Relaxed surfaces of Sc4PdTe (P21/m)

Miller indices refer to the conventional cell with roughly a = 7.7 Å, b = 3.9 Å, c = 8.7 Å, beta = 92.5°. A slab's termination, or an adsorbate's site, needn't be the most stable one. Unless it was free, the lattice is the bulk crystal's, which may come from another functional.

A (001) slab (4 Pd, 16 Sc and 4 Te atoms), relaxed in RPBE:
24
Lattice="3.9081 0 0 0 15.6172 0 0 0 22.298" pbc="T T F"
Sc 2.931 5.03 7.408
Sc 2.931 12.839 7.408
Te 2.931 2.111 7.834
Te 2.931 9.92 7.834
Sc 0.977 7.643 8.449
Sc 0.977 15.451 8.449
Sc 0.977 3.707 9.742
Sc 0.977 11.515 9.742
Pd 2.931 6.005 9.769
Pd 2.931 13.813 9.769
Sc 2.931 1.207 10.736
Sc 2.931 9.015 10.736
Sc 0.977 6.602 11.562
Sc 0.977 14.41 11.562
Pd 0.977 1.804 12.529
Pd 0.977 9.612 12.529
Sc 2.931 4.102 12.556
Sc 2.931 11.91 12.556
Sc 2.931 0.166 13.849
Sc 2.931 7.975 13.849
Te 0.977 5.698 14.464
Te 0.977 13.506 14.464
Sc 0.977 2.778 14.89
Sc 0.977 10.587 14.89

A (001) slab with H added as an adsorbate (1 H, 8 Pd, 32 Sc and 8 Te atoms, net moment 1.4 μB), relaxed in RPBE with the first 24 atoms held:
49
Lattice="7.8162 0 0 0 15.6172 0 0 0 22.298" pbc="T T F"
Sc 2.931 5.03 6.158
Sc 6.839 5.03 6.158
Sc 2.931 12.839 6.158
Sc 6.839 12.839 6.158
Te 2.931 2.111 6.584
Te 6.839 2.111 6.584
Te 2.931 9.92 6.584
Te 6.839 9.92 6.584
Sc 0.977 7.643 7.199
Sc 4.885 7.643 7.199
Sc 0.977 15.451 7.199
Sc 4.885 15.451 7.199
Sc 0.977 3.707 8.492
Sc 4.885 3.707 8.492
Pd 2.931 6.005 8.519
Pd 6.839 6.005 8.519
Sc 0.977 11.515 8.492
Sc 4.885 11.515 8.492
Pd 2.931 13.813 8.519
Pd 6.839 13.813 8.519
Sc 2.931 1.207 9.486
Sc 6.839 1.207 9.486
Sc 2.931 9.015 9.486
Sc 6.839 9.015 9.486
Sc 0.958 6.601 10.315
Sc 4.904 6.601 10.315
Sc 0.968 14.414 10.311
Sc 4.894 14.414 10.311
Pd 1.023 1.814 11.269
Pd 4.841 1.816 11.267
Sc 6.84 4.038 11.32
Sc 2.931 4.157 11.275
Pd 1.013 9.61 11.289
Pd 4.849 9.61 11.289
Sc 6.839 11.871 11.323
Sc 2.931 11.955 11.286
Sc 6.837 0.262 12.575
Sc 2.931 7.926 12.625
Sc 6.838 8.018 12.585
Sc 2.934 0.131 12.651
Te 0.959 5.686 13.216
Te 4.903 5.685 13.216
Te 0.956 13.517 13.211
Te 4.907 13.515 13.212
Sc 1.28 2.771 13.637
Sc 4.589 2.771 13.637
Sc 1.164 10.602 13.643
Sc 4.697 10.6 13.644
H 2.935 1.584 14.287

A (001) slab with S added as an adsorbate (8 Pd, 1 S, 32 Sc and 8 Te atoms, net moment 1.3 μB), relaxed in RPBE with the first 24 atoms held:
49
Lattice="7.8162 0 0 0 15.6172 0 0 0 22.298" pbc="T T F"
Sc 2.931 5.03 6.158
Sc 6.839 5.03 6.158
Sc 2.931 12.839 6.158
Sc 6.839 12.839 6.158
Te 2.931 2.111 6.584
Te 6.839 2.111 6.584
Te 2.931 9.92 6.584
Te 6.839 9.92 6.584
Sc 0.977 7.643 7.199
Sc 4.885 7.643 7.199
Sc 0.977 15.451 7.199
Sc 4.885 15.451 7.199
Sc 0.977 3.707 8.492
Sc 4.885 3.707 8.492
Pd 2.931 6.005 8.519
Pd 6.839 6.005 8.519
Sc 0.977 11.515 8.492
Sc 4.885 11.515 8.492
Pd 2.931 13.813 8.519
Pd 6.839 13.813 8.519
Sc 2.931 1.207 9.486
Sc 6.839 1.207 9.486
Sc 2.931 9.015 9.486
Sc 6.839 9.015 9.486
Sc 0.967 6.603 10.317
Sc 4.895 6.603 10.317
Sc 0.966 14.408 10.304
Sc 4.897 14.408 10.304
Pd 1.016 1.787 11.287
Pd 4.847 1.787 11.287
Sc 6.839 4.043 11.308
Sc 2.931 4.135 11.275
Pd 1.028 9.602 11.273
Pd 4.834 9.602 11.274
Sc 2.931 11.938 11.25
Sc 6.839 11.857 11.288
Sc 2.931 0.092 12.619
Sc 6.839 0.202 12.573
Sc 6.841 8.038 12.561
Sc 2.929 7.902 12.73
Te 0.945 5.661 13.192
Te 4.917 5.664 13.191
Te 0.957 13.479 13.197
Te 4.905 13.48 13.197
Sc 1.18 2.764 13.643
Sc 4.682 2.765 13.642
Sc 1.152 10.582 13.691
Sc 4.709 10.584 13.691
S 2.931 9.306 14.905
